CaTiTeO6 (P312)

CaTiTeO6 was built from MgMnTeO6 (P312; itself a constructed crystal) by replacing Mn by Ti, then replacing Mg by Ca.

Structure relaxed by r2SCAN in our DFT code. Also run on that structure: the hybrid HSE06 (VASP) and RPA@r2SCAN (VASP). Relaxed separately: PBEsol (our DFT code).

Computing times, on virtual CPUs of a shared AMD EPYC server
Method | k-points | One run
r2SCAN (our DFT code) | 6×6×6 | 29 s on 1 CPU
PBEsol (our DFT code) | 6×6×6 | 22 s on 1 CPU
HSE06 (VASP) | 3×3×3 | not given
DD-r2SCANH (our DFT code) | 3×3×3 | 52 s on 1 CPU
RPA@r2SCAN (VASP) | n/a | not given
HSE06+BSE (VASP) | 6×6×6 | not given
One run is the wall time to compute the 9-atom cell from scratch, at fixed geometry with those k-points, plus any analysis of its bands, orbitals and charges, which differs between methods. One run of DD-r2SCANH (our DFT code) leaves out the run for its permittivity. The time of a method with +BSE in its name includes its semilocal bands and screening, but not the run whose gap it borrows. The RPA's time for a cell covers about twenty starts of its program, on the primitive cell and several k-meshes, which count as one run.

Spin-orbit coupling is left out of the properties listed below, though the crystal holds Te. The RPA's numerical error is about 5 meV per atom in a crystal with a clear gap and 15 in one without, or at times three times that, so it doesn't resolve smaller differences.

The crystal is trigonal, P312 (No. 149), with a = 5.160 Å, c = 5.006 Å. Its sites are O 6l (0.6302, 0.0061, 0.287); Ca 1a (0, 0, 0); Ti 1d (1/3, 2/3, 1/2); Te 1f (2/3, 1/3, 1/2). Ca has 6 O at 2.40 Å; Ti has 6 O at 1.97 Å; Te has 6 O at 1.93 Å.

Band gap (eV): r2SCAN gives 3.08, HSE06 gives 4.27, PBEsol gives 2.51
Formation energy (eV/atom): r2SCAN gives −2.446, PBEsol gives −2.310, RPA@r2SCAN gives −2.428
Volume per atom (Å³): r2SCAN gives 12.83, PBEsol gives 12.78
Mean static permittivity: r2SCAN gives 13.7, PBEsol gives 14.9
Bulk modulus (GPa): PBEsol gives 106
Harmonic-mean electron mass (m_e): r2SCAN gives 0.864, PBEsol gives 0.726
Harmonic-mean hole mass (m_e): r2SCAN gives 5.56, PBEsol gives 5.51

In r2SCAN the gap is indirect; the valence edge is mainly O p. The hybrid DD-r2SCANH in our DFT code disagrees on the band gap, giving 5.45 eV. Excitons were added by the Bethe-Salpeter equation (HSE06+BSE, in VASP), on r2SCAN bands moved rigidly to the gap of HSE06. In tests, such excitons' binding energies lay 10 to 90% above those of published calculations. The ions are held still. In a polar crystal their screening weakens the real binding, at times severalfold if it is well under 1 eV. The equation's k-mesh and limited bands can put its refractive index 5% off, or 10% near the absorption edge. HSE06's gap is often 1 to 3 eV too narrow in a wide-gap crystal, and about 1 eV in a thin film, which puts the excitons too low by as much, and an index up to 15% too high. In HSE06+BSE, the lowest direct exciton's binding energy is 1.18 eV, the lowest bright exciton's energy is 3.40 eV and the mean refractive index at 589 nm is 2.08. The binding energy counts from the smallest direct gap, and that exciton is bright.

At 0 K, r2SCAN finds no imaginary vibration at the zone centre.